Relaxed point defects in K4ZnMg3P4 (P-42m)

Each is one defect in a periodic cell, named by the atoms that it adds and removes. Nearby atoms may have rearranged, and its site needn't be the most stable one. Unless it was free, the lattice is the bulk crystal's, which may come from another functional.

P in place of one K atom (K15Mg12P17Zn4, charge -1, atomic moments summing to 0.5 μB), relaxed in r2SCAN:
48
Lattice="6.1894 6.1894 -7.5907 6.1894 -6.1894 -7.5907 -6.1894 6.1894 -7.5907" pbc="T T T"
K 4.671 4.644 -17.922
P 4.68 1.492 -16.64
P 10.836 1.491 -16.628
P 1.522 4.64 -16.62
P 7.683 4.61 -16.57
P 1.534 10.782 -16.649
P 4.592 7.62 -16.53
Mg 3.096 3.047 -15.257
Mg 6.171 3.049 -15.171
Mg 9.276 3.064 -15.173
Mg 3.054 6.13 -15.153
Zn 0.026 6.16 -15.18
Zn 6.199 6.154 -15.241
Mg 0.034 9.241 -15.185
Mg 3.085 9.232 -15.19
Mg 9.388 0.024 -15.076
Zn 6.09 0.053 -15.095
P 1.528 1.456 -13.989
P 7.687 1.465 -13.781
P 4.644 4.601 -13.793
P 1.535 7.685 -13.749
K 7.726 -1.579 -12.513
K 1.52 4.586 -12.511
K 7.723 4.622 -12.504
K -1.541 7.672 -12.533
K 4.67 7.663 -12.506
K 1.542 -1.395 -12.416
K 4.304 1.546 -12.279
K -1.087 1.567 -12.23
K 7.738 1.473 -10.374
K 1.528 7.813 -10.362
K 4.655 -1.547 -10.322
K -1.448 4.601 -10.331
K 4.612 4.596 -10.315
P 1.481 2.902 -9.838
P 1.54 4.92 -8.98
P 4.782 1.438 -8.947
Mg 6.174 -3.126 -7.653
Mg 3.042 0.001 -7.704
Mg 0.036 2.942 -7.657
Mg 3.056 2.98 -7.72
Mg -3.086 6.133 -7.691
Zn 6.21 6.142 -7.663
P -1.506 4.629 -6.254
P 4.664 -1.56 -6.233
P 1.53 1.485 -6.164
P 4.704 4.626 -6.227
K 1.52 1.487 -2.723

P in place of one K atom (K15Mg12P17Zn4, charge -3, atomic moments summing to 0.5 μB), loosely relaxed in r2SCAN:
48
Lattice="6.1894 6.1894 -7.5907 6.1894 -6.1894 -7.5907 -6.1894 6.1894 -7.5907" pbc="T T T"
K 4.629 4.611 -17.935
P 4.677 1.503 -16.649
P 10.842 1.526 -16.627
P 7.627 4.541 -16.575
P 1.525 4.596 -16.606
P 1.549 10.77 -16.645
P 4.492 7.569 -16.482
Mg 3.099 3.028 -15.267
Mg 0.009 3.023 -15.186
Zn 6.054 6.102 -15.18
Zn 6.155 0.055 -15.082
Mg 9.346 0.119 -15.058
Mg 6.164 3.013 -15.122
Zn -0.043 6.063 -15.088
Mg 2.973 6.124 -15.107
Mg 0.069 9.238 -15.132
Mg 3.107 9.229 -15.125
P 1.569 1.414 -14.029
P 4.627 4.595 -13.766
P 7.705 1.577 -13.666
P 1.548 7.711 -13.648
K -1.645 7.578 -12.714
K 7.684 -1.583 -12.607
K 1.561 -1.367 -12.372
K 1.569 4.538 -12.403
K 4.242 1.557 -12.179
K -0.878 1.548 -12.07
K 7.738 1.468 -10.335
K -1.356 4.57 -10.296
K 4.558 4.575 -10.294
K 1.521 7.744 -10.31
K 4.673 -1.541 -10.236
P 1.734 2.487 -10.084
P 4.881 1.384 -8.836
P 1.517 4.948 -8.824
Mg 2.462 0.584 -8.554
Mg 0.145 2.898 -7.932
Mg 3.093 3.134 -7.77
Mg -3.041 6.114 -7.681
Zn 6.218 6.149 -7.674
Mg 3.123 -3.011 -7.502
P 1.483 1.513 -6.251
P -1.522 4.648 -6.219
P 4.714 4.668 -6.224
P 4.802 -1.693 -6.087
K 1.622 -1.464 -4.977
K -1.486 1.541 -4.94
K 1.528 1.479 -2.712

K in place of one P atom (K17Mg12P15Zn4, charge +2), relaxed in r2SCAN:
48
Lattice="6.1894 6.1894 -7.5907 6.1894 -6.1894 -7.5907 -6.1894 6.1894 -7.5907" pbc="T T T"
K 4.13 7.91 -19.854
K 7.903 4.115 -19.84
K 4.693 4.695 -17.94
P 4.713 1.557 -16.665
P 1.554 4.715 -16.675
Mg 3.118 3.121 -15.265
Mg 3.138 6.202 -15.256
Zn 6.189 0.041 -15.207
Mg 9.296 0.047 -15.169
Mg 6.199 3.144 -15.246
Zn 0.044 6.196 -15.22
Mg 0.046 9.297 -15.181
P 7.684 1.556 -13.857
P 1.556 7.687 -13.858
P 4.677 4.682 -13.848
K 0.842 0.83 -12.844
K 7.701 -1.497 -12.487
K 4.809 1.58 -12.499
K 1.576 4.821 -12.493
K -1.491 7.707 -12.483
K 4.55 4.555 -10.46
K 4.688 -1.428 -10.35
K -1.428 4.692 -10.353
K 7.636 1.552 -10.281
K 1.548 7.641 -10.254
K 1.625 1.629 -9.929
P 4.694 -4.658 -9.057
P -4.666 4.694 -9.078
P 1.564 -1.473 -9.001
P -1.474 1.569 -9.016
P 4.695 1.556 -8.937
P 1.553 4.7 -8.922
Zn 5.993 5.99 -8.039
Mg 6.215 -3.015 -7.776
Mg -3.023 6.214 -7.783
Mg 3.108 -3.069 -7.631
Zn 0.01 0.017 -7.591
Mg 3.151 0.002 -7.55
Mg -3.076 3.111 -7.642
Mg -0.004 3.149 -7.552
Mg 3.151 3.153 -7.512
P 4.748 -1.585 -6.217
P 1.549 1.55 -6.213
P -1.594 4.751 -6.22
P 4.797 4.796 -6.202
K 1.503 -1.472 -4.907
K -1.482 1.506 -4.902
K 1.57 1.577 -2.815

K in place of one P atom (K17Mg12P15Zn4, charge +4), loosely relaxed in r2SCAN:
48
Lattice="6.1894 6.1894 -7.5907 6.1894 -6.1894 -7.5907 -6.1894 6.1894 -7.5907" pbc="T T T"
K 7.801 4.202 -19.835
K 4.2 7.807 -19.84
K 4.783 4.78 -17.993
P 4.698 1.555 -16.623
P 1.562 4.697 -16.627
Mg 3.32 3.317 -15.503
Mg 6.238 3.128 -15.182
Mg 9.259 3.099 -15.159
Mg 3.122 6.238 -15.176
Mg 3.094 9.259 -15.152
Zn 6.266 0.013 -15.149
Mg 9.269 0.031 -15.136
Zn 0.005 6.271 -15.14
Mg 0.027 9.27 -15.133
P 7.694 1.533 -13.801
P 4.625 4.628 -13.811
P 1.529 7.695 -13.791
K 1.038 1.047 -13.416
K 4.881 1.569 -12.451
K 7.711 -1.532 -12.433
K 1.564 4.876 -12.448
K -1.54 7.717 -12.429
K 4.5 4.504 -10.475
K 4.585 -1.365 -10.426
K -1.36 4.589 -10.426
K 1.561 7.663 -10.251
K 7.663 1.562 -10.24
K 1.577 1.582 -9.996
P 4.712 -4.672 -8.999
P 1.554 -1.488 -8.954
P -1.497 1.556 -8.953
P -4.674 4.713 -9.005
P 4.689 1.544 -8.918
P 1.542 4.689 -8.917
Zn 5.855 5.855 -8.089
Mg 5.987 -2.791 -7.963
Mg -2.8 5.99 -7.961
Zn 0.035 0.043 -7.594
Mg 3.132 0 -7.536
Mg -0.005 3.136 -7.535
Mg 3.124 3.127 -7.512
P 4.764 -1.596 -6.178
P 1.525 1.528 -6.193
P -1.606 4.767 -6.181
P 4.794 4.797 -6.19
K 1.501 -1.486 -4.853
K -1.48 1.504 -4.849
K 1.536 1.54 -2.839

K in place of one P atom (K17Mg12P15Zn4, charge -2), loosely relaxed in r2SCAN:
48
Lattice="6.1894 6.1894 -7.5907 6.1894 -6.1894 -7.5907 -6.1894 6.1894 -7.5907" pbc="T T T"
K 4.141 7.537 -19.984
K 7.827 4.391 -19.926
K 4.682 4.619 -17.907
P 10.607 1.669 -16.973
P 1.53 4.752 -16.755
P 4.609 1.524 -16.58
Mg 9.291 3.066 -15.307
Zn 0.086 6.133 -15.263
Mg 3.132 6.205 -15.318
Mg 6.127 3.099 -15.207
Mg 0.052 9.404 -15.191
Mg 2.969 3.101 -15.081
Mg 2.941 0.106 -14.911
Zn 0.283 0.121 -14.817
P 7.685 1.478 -13.926
P 1.576 7.746 -13.905
P 4.683 4.746 -13.832
K 7.727 4.63 -12.55
K 7.699 -1.554 -12.526
K 0.754 2.16 -12.475
K -1.457 7.709 -12.531
K 4.845 1.537 -12.427
K 1.728 5.053 -12.424
K 4.609 -1.415 -10.429
K 7.643 1.596 -10.304
K -1.544 4.713 -10.297
K 4.729 4.687 -10.325
K 1.388 7.739 -10.289
K 1.737 1.406 -9.899
P -1.458 1.528 -9.089
P 1.564 4.615 -9.066
P -4.611 4.652 -9.084
P 1.516 -1.509 -8.904
P 4.728 1.511 -8.875
Mg 6.181 -3.263 -7.9
Mg 3.189 6.208 -7.76
Mg -3.047 3.152 -7.715
Zn -0.046 6.166 -7.656
Mg 0.052 3.076 -7.638
Mg 3.203 -0.07 -7.49
Zn 0.01 -0.006 -7.545
Mg 3.139 3.105 -7.528
P -1.44 4.623 -6.281
P 4.792 -1.678 -6.216
P 1.583 1.504 -6.209
P 4.62 4.671 -6.184
K -1.494 1.585 -4.995
K 1.539 1.47 -2.731

K in place of one P atom (K17Mg12P15Zn4, charge -4), relaxed in r2SCAN:
48
Lattice="6.1894 6.1894 -7.5907 6.1894 -6.1894 -7.5907 -6.1894 6.1894 -7.5907" pbc="T T T"
K 4.456 7.255 -20.273
K 7.624 4.579 -20.112
K 4.677 4.591 -17.952
P 10.692 1.592 -16.838
P 1.592 10.666 -16.837
P 4.72 1.579 -16.722
P 1.528 4.659 -16.698
P 4.703 7.645 -16.713
P 7.741 4.613 -16.574
Mg 3.113 9.261 -15.383
Mg 9.313 3.03 -15.289
Mg 6.179 3.059 -15.261
Mg 3.13 6.145 -15.348
Zn 6.22 6.148 -15.23
Mg 2.781 0.014 -15.104
Mg 0.073 2.809 -15.101
Mg 3.022 2.966 -15.091
P 7.704 1.432 -13.915
P 4.745 4.709 -13.907
P 1.569 7.719 -13.936
Zn 1.617 1.553 -13.386
K 7.665 -1.621 -12.588
K 7.715 4.585 -12.602
K 1.884 4.938 -12.564
K -1.495 7.685 -12.605
K 4.744 1.437 -12.499
K -0.101 3.11 -11.431
K 4.657 -1.551 -10.389
K 7.707 1.463 -10.423
K 4.712 4.613 -10.36
K 1.51 7.744 -10.392
K -1.803 5.01 -10.267
K 1.793 1.266 -10.159
P 1.507 4.624 -9.114
P 4.722 1.428 -8.967
Mg 3.182 6.11 -7.777
Zn 6.237 -0.1 -7.682
Mg 0.002 3.043 -7.717
Mg 6.202 3.189 -7.689
Zn -0.059 6.17 -7.714
Mg 3.129 -0.073 -7.57
Mg 3.077 3.001 -7.64
P -1.496 4.59 -6.368
P 1.504 1.475 -6.278
P 4.65 -1.555 -6.213
P 4.494 4.445 -6.232
K -1.521 1.554 -5.027
K 1.42 1.448 -2.647

K in place of one P atom (K17Mg12P15Zn4, charge +3, atomic moments summing to 0.4 μB), relaxed in r2SCAN:
48
Lattice="6.1894 6.1894 -7.5907 6.1894 -6.1894 -7.5907 -6.1894 6.1894 -7.5907" pbc="T T T"
K 7.88 4.123 -19.819
K 4.136 7.885 -19.833
K 4.726 4.728 -17.957
P 1.562 4.713 -16.654
P 4.708 1.566 -16.648
Mg 3.199 3.203 -15.351
Zn 6.226 0.036 -15.184
Mg 6.218 3.147 -15.224
Zn 0.033 6.231 -15.187
Mg 3.141 6.221 -15.227
Mg 0.039 9.278 -15.152
Mg 9.278 0.042 -15.148
P 7.684 1.553 -13.835
P 4.668 4.673 -13.837
P 1.549 7.686 -13.83
K 0.868 0.848 -13.072
K 7.709 -1.509 -12.464
K 4.828 1.582 -12.491
K 1.577 4.833 -12.489
K -1.515 7.714 -12.462
K 4.518 4.524 -10.482
K 4.659 -1.395 -10.379
K -1.394 4.662 -10.383
K 7.646 1.558 -10.26
K 1.555 7.643 -10.251
K 1.605 1.61 -9.971
P 4.716 -4.663 -9.017
P 1.566 -1.476 -8.988
P -1.479 1.571 -8.994
P -4.67 4.717 -9.029
P 4.696 1.552 -8.932
P 1.55 4.698 -8.924
Zn 5.897 5.897 -8.079
Mg 6.121 -2.901 -7.853
Mg -2.904 6.118 -7.863
Mg 3.091 -3.074 -7.606
Zn 0.022 0.03 -7.59
Mg -3.08 3.092 -7.607
Mg 3.143 0.006 -7.55
Mg -0.001 3.146 -7.55
Mg 3.139 3.141 -7.517
P 4.754 -1.587 -6.199
P 1.541 1.545 -6.209
P -1.597 4.76 -6.2
P 4.786 4.786 -6.193
K 1.501 -1.468 -4.882
K -1.473 1.504 -4.879
K 1.56 1.566 -2.828

K in place of one P atom (K17Mg12P15Zn4, charge +1, atomic moments summing to 0.5 μB), relaxed in r2SCAN:
48
Lattice="6.1894 6.1894 -7.5907 6.1894 -6.1894 -7.5907 -6.1894 6.1894 -7.5907" pbc="T T T"
K 7.909 4.107 -19.876
K 4.127 7.931 -19.877
K 4.67 4.672 -17.934
P 10.817 1.527 -16.751
P 1.537 10.785 -16.802
P 4.652 1.546 -16.612
P 1.543 4.66 -16.634
Mg 3.14 6.194 -15.262
Zn 6.151 0.042 -15.191
Mg 9.359 0.052 -15.199
Mg 3.099 3.115 -15.174
Mg 6.189 3.15 -15.249
Zn 0.04 6.165 -15.213
Mg 0.056 9.352 -15.224
P 7.688 1.556 -13.881
P 4.707 4.718 -13.854
P 1.554 7.691 -13.891
K 0.844 0.82 -12.605
K 7.695 -1.478 -12.514
K 4.798 1.607 -12.486
K 1.595 4.84 -12.463
K -1.471 7.703 -12.506
K 4.596 4.601 -10.406
K 4.692 -1.447 -10.339
K 7.619 1.484 -10.299
K -1.441 4.698 -10.344
K 1.5 7.636 -10.24
K 1.671 1.684 -9.888
P 1.554 -1.463 -9.029
P -1.461 1.553 -9.039
P 4.701 1.549 -8.912
P 1.543 4.712 -8.888
Mg 6.213 -3.164 -7.761
Mg -3.199 6.195 -7.788
Mg 3.112 -3.079 -7.693
Mg -3.087 3.106 -7.717
Zn 0.014 0.022 -7.604
Mg 3.15 -0.004 -7.557
Mg -0.016 3.152 -7.551
Mg 3.174 3.173 -7.478
P 4.749 -1.61 -6.242
P 1.553 1.558 -6.215
P -1.633 4.756 -6.242
P 4.826 4.817 -6.193
K 1.511 -1.489 -4.941
K -1.503 1.512 -4.929
K 1.567 1.571 -2.844
Zn 0.065 0.027 -0.33

K in place of one P atom (K17Mg12P15Zn4, charge -1, atomic moments summing to 0.5 μB), loosely relaxed in r2SCAN:
48
Lattice="6.1894 6.1894 -7.5907 6.1894 -6.1894 -7.5907 -6.1894 6.1894 -7.5907" pbc="T T T"
K 7.766 4.509 -20.027
K 4.085 7.543 -19.895
K 4.708 4.621 -17.897
P 10.801 1.547 -16.752
P 1.551 4.783 -16.767
P 1.569 10.783 -16.765
P 4.624 1.533 -16.585
Mg 3.144 6.226 -15.298
Mg 6.156 3.106 -15.2
Zn 0.094 6.175 -15.245
Mg 0.048 9.376 -15.213
Zn 0.149 0.098 -15.097
Mg 2.883 0.081 -15.14
Mg 3.021 3.149 -15.106
P 7.679 1.482 -13.898
P 1.587 7.761 -13.875
P 4.697 4.751 -13.833
K 0.73 1.998 -12.56
K 7.663 -1.551 -12.529
K 4.791 1.524 -12.479
K 7.722 4.64 -12.533
K -1.442 7.712 -12.503
K 1.705 5.022 -12.408
K 4.592 -1.426 -10.399
K 4.676 4.612 -10.352
K 7.599 1.568 -10.339
K -1.511 4.699 -10.316
K 1.499 7.754 -10.243
K 1.714 1.443 -9.856
P -1.443 1.525 -9.076
P 1.552 4.644 -9.004
P 1.567 -1.54 -8.914
P 4.719 1.505 -8.865
Mg 6.272 -3.103 -7.871
Mg -3.063 3.128 -7.742
Mg 3.154 6.173 -7.677
Mg 3.149 -3.142 -7.643
Mg 0.015 3.096 -7.614
Zn -0.059 6.182 -7.648
Mg 3.204 -0.069 -7.482
Zn 0.02 -0.003 -7.531
Mg 3.145 3.102 -7.495
P -1.539 4.674 -6.295
P 4.82 -1.665 -6.189
P 1.566 1.51 -6.198
P 4.665 4.681 -6.166
K -1.507 1.581 -4.933
K 1.563 1.495 -2.769

K in place of one P atom (K17Mg12P15Zn4, charge -3, atomic moments summing to 0.4 μB), relaxed in r2SCAN:
48
Lattice="6.1894 6.1894 -7.5907 6.1894 -6.1894 -7.5907 -6.1894 6.1894 -7.5907" pbc="T T T"
K 4.497 7.273 -20.314
K 7.641 4.56 -20.139
K 4.684 4.588 -17.968
P 10.728 1.608 -16.762
P 1.596 10.692 -16.787
P 4.731 1.564 -16.716
P 1.518 4.679 -16.71
P 4.711 7.626 -16.707
P 7.726 4.606 -16.569
Mg 3.121 9.249 -15.377
Mg 6.184 3.045 -15.254
Mg 9.299 3.037 -15.266
Mg 3.123 6.148 -15.347
Mg 3.026 2.983 -15.19
Zn 6.208 6.127 -15.235
Mg 2.903 -0.003 -15.129
Mg 0.053 2.947 -15.129
P 7.697 1.427 -13.895
P 4.712 4.672 -13.897
P 1.568 7.709 -13.931
Zn 1.584 1.525 -13.47
K 7.668 -1.635 -12.565
K 7.698 4.582 -12.58
K 1.847 4.909 -12.59
K -1.497 7.692 -12.584
K 4.709 1.446 -12.525
K -0.116 3.108 -11.402
K 4.648 -1.553 -10.398
K 7.711 1.488 -10.423
K 1.537 7.732 -10.38
K 4.734 4.647 -10.316
K -1.825 5.031 -10.308
K 1.787 1.246 -10.17
P 1.514 4.617 -9.112
P 4.713 1.436 -8.996
Mg 3.177 6.106 -7.751
Zn 6.232 -0.058 -7.691
Mg 0.005 3.03 -7.714
Mg 6.196 3.176 -7.683
Zn -0.041 6.154 -7.704
Mg 3.124 -0.071 -7.576
Mg 3.072 2.993 -7.637
P -1.482 4.575 -6.355
P 1.487 1.445 -6.276
P 4.646 -1.533 -6.202
P 4.494 4.436 -6.225
K -1.526 1.543 -4.999
K 1.413 1.447 -2.632

Mg in place of one P atom (K16Mg13P15Zn4, charge +5), relaxed in r2SCAN:
48
Lattice="6.1894 6.1894 -7.5907 6.1894 -6.1894 -7.5907 -6.1894 6.1894 -7.5907" pbc="T T T"
K 4.82 4.839 -18.014
P 4.82 1.533 -16.474
P 1.665 4.612 -16.516
Mg 3.437 3.282 -15.38
Mg 0.127 9.209 -15.155
Mg 6.361 3.133 -15.138
Mg 3.198 6.206 -15.089
Zn 0.087 6.198 -15.05
Mg 10.755 1.204 -13.793
P 8 1.474 -13.774
P 4.765 4.633 -13.751
P 1.583 7.688 -13.72
K 1.628 -1.603 -12.453
K 4.938 1.52 -12.488
K 1.684 4.696 -12.468
K -1.492 7.812 -12.458
K 7.868 -1.567 -12.439
K -2.725 2.828 -11.334
K 4.685 -1.464 -10.394
K 4.653 4.431 -10.444
K -1.089 5.035 -10.425
K 1.602 7.783 -10.367
K 1.504 1.486 -10.286
K 7.546 1.21 -10.18
P 1.577 4.564 -9.054
P 1.611 -1.506 -8.989
P -4.516 4.611 -9.043
P 4.848 -4.735 -8.876
P -1.429 1.483 -8.89
P 4.752 1.465 -8.864
Zn 6.151 5.825 -8.018
Mg 6.175 -2.902 -7.821
Mg -2.79 5.995 -7.813
Mg 3.015 6.056 -7.837
Mg 3.114 -3.024 -7.653
Zn 0.084 0.032 -7.581
Mg 3.135 -0.012 -7.559
Mg 3.128 3.031 -7.614
Mg 0.064 3.077 -7.56
Mg -2.985 3.023 -7.53
Zn 0.144 6.121 -7.547
P 4.815 4.827 -6.277
P 1.607 1.531 -6.178
P -1.44 4.716 -6.164
P 4.799 -1.724 -6.134
K 1.448 -1.329 -4.867
K -1.413 1.52 -4.797
K 1.683 1.557 -2.786

Mg in place of one P atom (K16Mg13P15Zn4, charge -3), relaxed in r2SCAN:
48
Lattice="6.1894 6.1894 -7.5907 6.1894 -6.1894 -7.5907 -6.1894 6.1894 -7.5907" pbc="T T T"
K 7.738 4.492 -19.968
K 4.491 7.746 -19.98
K 4.689 4.7 -17.94
P 10.727 1.614 -16.78
P 1.597 10.735 -16.756
P 4.736 1.507 -16.72
P 1.497 4.734 -16.698
P 7.682 4.674 -16.546
P 4.662 7.684 -16.541
Mg 3.039 0.019 -15.169
Mg 0.014 3.032 -15.182
Mg 3.049 3.046 -15.181
Mg 6.163 3.072 -15.231
Mg 3.064 6.166 -15.225
Zn 6.16 6.169 -15.135
Zn 0.177 0.16 -14.897
P 7.72 1.519 -13.838
P 4.678 4.683 -13.827
P 1.516 7.721 -13.838
Mg 1.565 1.558 -13.281
K 7.708 -1.536 -12.522
K -1.529 7.713 -12.525
K 4.646 7.729 -12.543
K 4.815 1.512 -12.419
K 1.506 4.808 -12.421
K 4.606 -1.459 -10.359
K -1.474 4.602 -10.356
K 7.708 1.522 -10.346
K 4.658 4.655 -10.32
K 1.523 7.704 -10.342
K 1.53 1.532 -10.011
P 4.681 1.536 -8.95
P 1.532 4.679 -8.96
Mg 3.095 -3.08 -7.669
Mg -3.089 3.097 -7.659
Zn -0.011 6.182 -7.651
Mg 3.083 0.007 -7.579
Zn 6.181 -0.01 -7.646
Mg 0.003 3.084 -7.58
Mg 6.212 3.174 -7.632
Mg 3.172 6.217 -7.64
Mg 3.097 3.098 -7.547
P 4.624 -1.483 -6.246
P 1.515 1.517 -6.188
P -1.481 4.628 -6.244
P 4.602 4.614 -6.191
K 1.534 -1.532 -4.949
K 1.491 1.491 -2.658

Mg in place of one P atom (K16Mg13P15Zn4, charge +4, atomic moments summing to 0.3 μB), relaxed in r2SCAN:
48
Lattice="6.1894 6.1894 -7.5907 6.1894 -6.1894 -7.5907 -6.1894 6.1894 -7.5907" pbc="T T T"
K 4.807 4.799 -17.983
P 4.802 1.548 -16.456
P 1.648 4.609 -16.513
Mg 3.371 3.242 -15.297
Mg 0.121 9.198 -15.204
Mg 6.354 3.132 -15.125
Zn 0.065 6.186 -15.075
Mg 3.19 6.199 -15.104
Mg 10.961 1.092 -13.784
P 8.002 1.473 -13.753
P 4.766 4.648 -13.743
P 1.586 7.704 -13.748
K 1.601 -1.567 -12.469
K 7.866 -1.569 -12.456
K 4.889 1.52 -12.471
K 1.641 4.7 -12.459
K -1.479 7.797 -12.478
K -2.639 2.78 -11.424
K 4.714 -1.513 -10.351
K 4.649 4.476 -10.438
K 1.591 7.79 -10.351
K 1.493 1.487 -10.333
K -1.175 5.027 -10.343
K 7.571 1.226 -10.204
P -4.495 4.606 -9.082
P 1.562 4.597 -9.055
P 1.615 -1.526 -8.979
P 4.839 -4.729 -8.88
P -1.431 1.481 -8.9
P 4.741 1.473 -8.931
Zn 6.201 5.842 -8.03
Mg 3.018 6.077 -7.81
Mg 6.252 -2.976 -7.684
Mg -2.88 6.072 -7.73
Mg 3.154 -3.036 -7.604
Zn 0.087 0.026 -7.582
Mg 3.143 -0.004 -7.581
Mg -2.983 3.042 -7.552
Mg 3.132 3.038 -7.646
Mg 0.064 3.085 -7.57
Zn 0.123 6.137 -7.544
P 4.794 4.744 -6.316
P 4.779 -1.601 -6.155
P 1.605 1.543 -6.195
P -1.447 4.719 -6.172
K 1.473 -1.326 -4.884
K -1.427 1.532 -4.822
K 1.68 1.576 -2.777

Zn in place of one P atom (K16Mg12P15Zn5, charge -3), loosely relaxed in r2SCAN:
48
Lattice="6.1894 6.1894 -7.5907 6.1894 -6.1894 -7.5907 -6.1894 6.1894 -7.5907" pbc="T T T"
K 7.733 4.598 -19.989
K 4.591 7.738 -19.995
K 4.659 4.667 -17.917
P 10.733 1.611 -16.751
P 4.728 1.506 -16.687
P 1.498 4.725 -16.664
P 1.597 10.738 -16.729
P 7.68 4.684 -16.562
P 4.673 7.681 -16.556
Mg 6.165 3.076 -15.224
Mg 3.07 6.165 -15.217
Zn 6.171 6.177 -15.154
Mg 3.009 0.041 -15.111
Mg 0.038 3.005 -15.12
Mg 3.026 3.023 -15.118
Zn 0.187 0.183 -14.863
P 7.715 1.522 -13.824
P 4.683 4.686 -13.818
P 1.519 7.716 -13.827
Zn 1.578 1.571 -13.452
K 7.708 -1.533 -12.516
K -1.526 7.713 -12.517
K 4.647 7.729 -12.53
K 4.711 1.518 -12.434
K 1.513 4.707 -12.435
K 7.71 1.518 -10.354
K 1.519 7.708 -10.356
K 4.634 -1.489 -10.337
K -1.499 4.634 -10.335
K 4.681 4.681 -10.299
K 1.532 1.534 -10.196
P 4.673 1.535 -8.968
P 1.532 4.671 -8.975
Mg 3.094 -3.079 -7.662
Mg -3.086 3.095 -7.653
Mg 3.075 0.014 -7.596
Zn 6.183 -0.014 -7.639
Mg 0.009 3.077 -7.597
Mg 3.092 3.094 -7.567
Mg 6.212 3.164 -7.627
Zn -0.015 6.186 -7.645
Mg 3.162 6.218 -7.634
P 4.622 -1.481 -6.241
P 1.516 1.518 -6.189
P -1.48 4.627 -6.241
P 4.602 4.614 -6.193
K 1.536 -1.533 -4.937
K 1.493 1.495 -2.636

Zn in place of one K atom (K15Mg12P16Zn5, charge +1), relaxed in r2SCAN:
48
Lattice="6.1894 6.1894 -7.5907 6.1894 -6.1894 -7.5907 -6.1894 6.1894 -7.5907" pbc="T T T"
K 4.548 4.541 -18.047
P 4.709 1.562 -16.639
P 1.569 4.706 -16.638
Mg 3.092 3.087 -15.268
Mg 9.31 0.034 -15.222
Zn 6.214 0.05 -15.228
Mg 6.165 3.109 -15.189
Zn 0.052 6.213 -15.224
Mg 3.109 6.16 -15.183
Mg 0.038 9.306 -15.22
Zn 6.146 6.164 -14.585
P 1.54 1.537 -13.915
P 7.729 1.597 -13.847
P 1.6 7.727 -13.843
P 4.644 4.642 -13.72
K -1.468 7.734 -12.553
K 7.74 -1.471 -12.549
K 1.543 -1.376 -12.494
K -1.372 1.538 -12.49
K 4.49 1.531 -12.384
K 1.533 4.491 -12.386
K 4.712 -1.46 -10.355
K 7.722 1.539 -10.368
K -1.457 4.705 -10.36
K 1.541 7.718 -10.364
K 4.689 4.684 -10.329
Zn 0.528 0.517 -9.387
P 1.541 -1.474 -9.088
P -1.464 1.533 -9.08
P 4.682 -4.628 -9.035
P 4.727 1.527 -8.998
P -4.621 4.675 -9.038
P 1.531 4.726 -9
Mg 6.225 -3.058 -7.666
Mg 3.118 3.113 -7.739
Mg -3.055 6.221 -7.667
Mg 3.184 -3.093 -7.586
Mg 3.151 0.047 -7.646
Mg -3.091 3.178 -7.582
Mg 0.054 3.15 -7.644
P 4.703 -1.49 -6.254
P -1.484 4.699 -6.252
P 4.688 4.685 -6.266
P 1.533 1.53 -6.201
K 1.673 -1.604 -4.789
K -1.607 1.676 -4.781
K 1.535 1.527 -2.762
Zn 0.026 0.024 -0.063
